Relaxed structures: Fm-3m TiC(100) on F-43m BN(110)

6 cells of TiC(100) on 6 of BN(110), with [011] along [1-1-1]; the film is strained by +2.2% and −3.6% in the plane and +0.5% along its normal. The learned potential PET-MAD placed the film on the substrate, for up to three pairs of terminations. DFT then relaxed up to 6 Å on each side of the interface, with the rest of the substrate held and the rest of the film rigid, and the same atoms of each slab alone.

The strained slab of Fm-3m TiC(100) alone (36 C and 36 Ti atoms), relaxed in r2SCAN+rVV10:
72
Lattice="5.1061 3.6106 0 -5.1061 7.2211 0 0 0 24" pbc="T T F"
C 0.07 0.984 6.559
C 2.623 2.789 6.559
C -1.631 3.391 6.559
C 0.921 5.196 6.559
C -3.334 5.798 6.559
C -0.781 7.603 6.559
Ti 0.496 3.09 6.656
Ti 3.05 4.896 6.656
Ti -1.206 5.497 6.656
Ti 1.347 7.303 6.656
Ti -2.908 7.904 6.656
Ti -0.355 9.71 6.656
C 0.496 3.09 8.74
C 3.049 4.896 8.74
C -1.206 5.497 8.74
C 1.347 7.302 8.74
C -2.908 7.904 8.74
C -0.355 9.71 8.74
Ti 0.071 0.984 8.765
Ti 2.624 2.789 8.765
Ti -1.631 3.391 8.765
Ti 0.922 5.197 8.765
Ti -3.334 5.798 8.765
Ti -0.78 7.604 8.765
C 0.071 0.984 10.908
C 2.624 2.789 10.908
Ti 0.496 3.091 10.92
C -1.632 3.391 10.908
Ti 3.049 4.896 10.92
C 0.922 5.196 10.908
Ti -1.206 5.497 10.92
C -3.334 5.798 10.908
Ti 1.347 7.303 10.92
C -0.78 7.603 10.908
Ti -2.908 7.905 10.92
Ti -0.355 9.71 10.92
Ti 0.07 0.985 13.08
Ti 2.623 2.79 13.08
C 0.497 3.089 13.089
Ti -1.632 3.392 13.08
C 3.05 4.895 13.089
Ti 0.921 5.197 13.08
C -1.205 5.496 13.089
Ti -3.334 5.799 13.08
C 1.348 7.302 13.089
Ti -0.781 7.604 13.08
C -2.907 7.903 13.089
C -0.354 9.709 13.089
C 0.07 0.983 15.248
C 2.623 2.788 15.248
Ti 0.495 3.091 15.23
C -1.632 3.39 15.248
Ti 3.048 4.896 15.23
C 0.921 5.196 15.248
Ti -1.207 5.498 15.23
C -3.334 5.797 15.248
Ti 1.346 7.303 15.23
C -0.781 7.603 15.248
Ti -2.909 7.905 15.23
Ti -0.356 9.71 15.23
Ti 0.07 0.983 17.326
Ti 2.623 2.789 17.326
Ti -1.632 3.39 17.326
Ti 0.921 5.196 17.326
Ti -3.334 5.797 17.326
Ti -0.781 7.603 17.326
C 0.495 3.09 17.43
C 3.049 4.895 17.43
C -1.206 5.497 17.43
C 1.346 7.302 17.43
C -2.909 7.904 17.43
C -0.356 9.709 17.43
